Relaxed structures: Nb(110) on ZrN(110) (rock salt structure)

The metal film is strained to fit the substrate, and the learned potential PET-MAD placed it. DFT then relaxed the substrate's upper half and the film's two nearest planes, with the rest of the film rigid.

The strained film alone (24 Nb atoms), relaxed in r2SCAN+rVV10:
24
Lattice="3.2365 4.5771 0 -6.4731 4.5771 0 0 0 28.5954" pbc="T T F"
Nb 0.233 2.633 15.918
Nb -5.077 4.239 15.907
Nb -1.621 4.572 15.924
Nb 1.841 4.918 15.906
Nb -3.46 6.523 15.917
Nb -0.009 6.866 15.934
Nb 2.421 3.431 18.246
Nb -1.774 2.01 18.262
Nb -0.157 4.296 18.262
Nb -3.08 4.851 18.262
Nb -5.662 5.714 18.252
Nb -1.466 7.137 18.261
Nb 0.268 2.667 20.654
Nb -2.429 3.43 20.654
Nb -5.126 4.192 20.654
Nb 1.887 4.955 20.654
Nb -0.811 5.718 20.654
Nb -3.508 6.481 20.654
Nb 0.808 1.141 22.984
Nb -1.889 1.904 22.984
Nb 2.426 3.43 22.984
Nb -0.271 4.193 22.984
Nb -2.968 4.955 22.984
Nb -1.35 7.244 22.984

The substrate's slab alone (18 N and 18 Zr atoms), relaxed in r2SCAN+rVV10:
36
Lattice="3.2365 4.5771 0 -6.4731 4.5771 0 0 0 28.5954" pbc="T T F"
Zr -1.617 2.29 5.529
Zr 1.619 2.29 5.529
N -4.854 4.578 5.5
N -1.617 4.578 5.5
N 1.619 4.578 5.5
Zr -1.617 6.867 5.529
Zr 0.001 0.001 6.931
Zr -3.235 4.578 6.931
Zr 0.001 4.578 6.931
N -3.236 2.29 6.994
N 0.001 2.29 6.994
N -3.236 6.867 6.994
Zr -1.618 2.289 8.633
Zr 1.618 2.289 8.633
N -4.855 4.577 8.634
N -1.618 4.577 8.634
N 1.618 4.577 8.634
Zr -1.618 6.866 8.633
N -3.236 2.289 10.249
N 0.001 2.289 10.249
N -3.236 6.866 10.249
Zr 0.001 0 10.292
Zr -3.236 4.577 10.292
Zr 0.001 4.577 10.292
N -4.855 4.577 11.918
N -1.618 4.577 11.918
N 1.618 4.577 11.918
Zr -1.618 2.288 11.965
Zr 1.618 2.288 11.965
Zr -1.618 6.866 11.965
Zr 0 0 13.375
N -3.236 2.289 13.401
N 0 2.289 13.401
Zr -3.236 4.577 13.375
Zr 0 4.577 13.375
N -3.236 6.866 13.401

The strained film alone (24 Nb atoms), relaxed in r2SCAN+rVV10:
24
Lattice="3.2365 4.5771 0 -6.4731 4.5771 0 0 0 28.5954" pbc="T T F"
Nb 0.908 1.852 15.6
Nb -1.79 2.615 15.6
Nb -4.487 3.377 15.6
Nb 2.526 4.14 15.6
Nb -0.171 4.903 15.6
Nb -2.868 5.666 15.6
Nb -1.251 1.089 17.907
Nb 0.367 3.377 17.907
Nb -2.33 4.14 17.907
Nb -5.027 4.903 17.907
Nb -0.712 6.428 17.907
Nb -3.409 7.191 17.907
Nb 0.907 1.852 20.288
Nb -1.79 2.615 20.288
Nb -4.487 3.378 20.288
Nb 2.525 4.141 20.288
Nb -0.172 4.904 20.288
Nb -2.869 5.666 20.288
Nb -1.251 1.089 22.619
Nb 0.368 3.378 22.619
Nb -2.329 4.141 22.619
Nb -5.027 4.904 22.619
Nb -0.711 6.429 22.619
Nb -3.408 7.192 22.619
